Relaxed structures: In0.625Al0.0625Ga0.3125As/In0.125Al0.4375Ga0.4375As on InP(001)

Each layer is strained to the substrate's lattice, and an alloy is one quasirandom cell.

A superlattice of the two layers (Al14As48Ga16In18), relaxed in r2SCAN:
96
Lattice="8.3226 0 0 0 8.3226 0 0 0 34.5134" pbc="T T T"
Ga 4.165 0.005 0.693
In 8.319 0.008 0.727
Al 4.164 4.154 0.718
Ga 8.32 4.157 0.668
As 2.073 4.145 2.036
As 6.249 4.149 2.044
As 2.199 0.02 2.156
As 6.123 0.018 2.165
In 2.119 6.204 3.648
In 2.119 2.125 3.714
In 6.204 2.126 3.718
In 6.204 6.204 3.656
As 0.001 2.077 5.247
As 0.003 6.246 5.156
As 4.159 6.138 5.276
As 4.16 2.199 5.368
In 0.001 4.204 6.77
Ga 4.161 4.214 6.784
In 0.001 8.279 6.776
In 4.161 8.289 6.778
As 2.185 4.259 8.244
As 6.138 4.259 8.243
As 2.079 8.223 8.355
As 6.244 8.223 8.354
In 2.121 2.112 9.757
In 6.202 2.112 9.757
Ga 2.117 6.207 9.754
Ga 6.206 6.207 9.754
As 0 6.132 11.085
As 4.161 6.236 11.197
As 0.001 2.189 11.259
As 4.161 2.066 11.375
Ga 0.001 4.205 12.63
Al 4.161 4.189 12.623
In 0.001 8.279 12.624
Ga 4.161 8.273 12.66
As 2.097 4.193 13.975
As 6.226 4.192 13.971
As 2.172 8.299 14.097
As 6.151 8.301 14.094
In 2.122 2.125 15.595
In 6.199 2.125 15.593
In 2.124 6.204 15.647
In 6.199 6.204 15.639
As 8.321 2.191 17.123
As 8.319 6.136 17.152
As 4.162 2.098 17.256
As 4.166 6.226 17.285
Ga 4.164 0.002 18.612
In 8.317 0.006 18.57
Al 4.166 4.158 18.631
Al 8.32 4.159 18.588
As 2.073 4.164 19.971
As 6.252 4.159 19.991
As 2.164 8.319 20.042
As 6.156 0.003 20.063
Al 2.091 2.094 21.345
Al 6.232 2.095 21.378
Ga 2.094 6.229 21.378
Al 6.233 6.229 21.377
As 0.021 2.079 22.699
As 4.141 2.092 22.712
As 0.002 6.243 22.737
As 4.162 6.232 22.751
Ga 0.018 0.016 24.091
Ga 4.143 0.018 24.093
Al 0.018 4.143 24.086
Ga 4.142 4.145 24.091
As 6.243 0.092 25.42
As 6.234 4.064 25.394
As 2.079 0 25.497
As 2.092 4.161 25.476
Ga 2.093 2.091 26.86
Al 6.226 2.092 26.854
Ga 2.096 6.231 26.865
In 6.225 6.23 26.861
As 8.318 2.175 28.191
As 4.159 2.073 28.262
As 0.097 6.149 28.28
As 4.065 6.25 28.347
In 0.015 0.021 29.691
Ga 4.136 0.016 29.691
Al 0.022 4.143 29.676
Al 4.14 4.145 29.651
As 2.1 4.135 31.049
As 6.224 4.161 31.007
As 6.142 0 31.135
As 2.172 0.015 31.174
Al 6.205 2.114 32.428
Ga 2.119 6.204 32.446
Al 6.209 6.208 32.428
Al 2.116 2.111 32.475
As 8.312 2.164 33.735
As 8.319 6.162 33.744
As 4.173 2.102 33.849
As 4.17 6.22 33.856
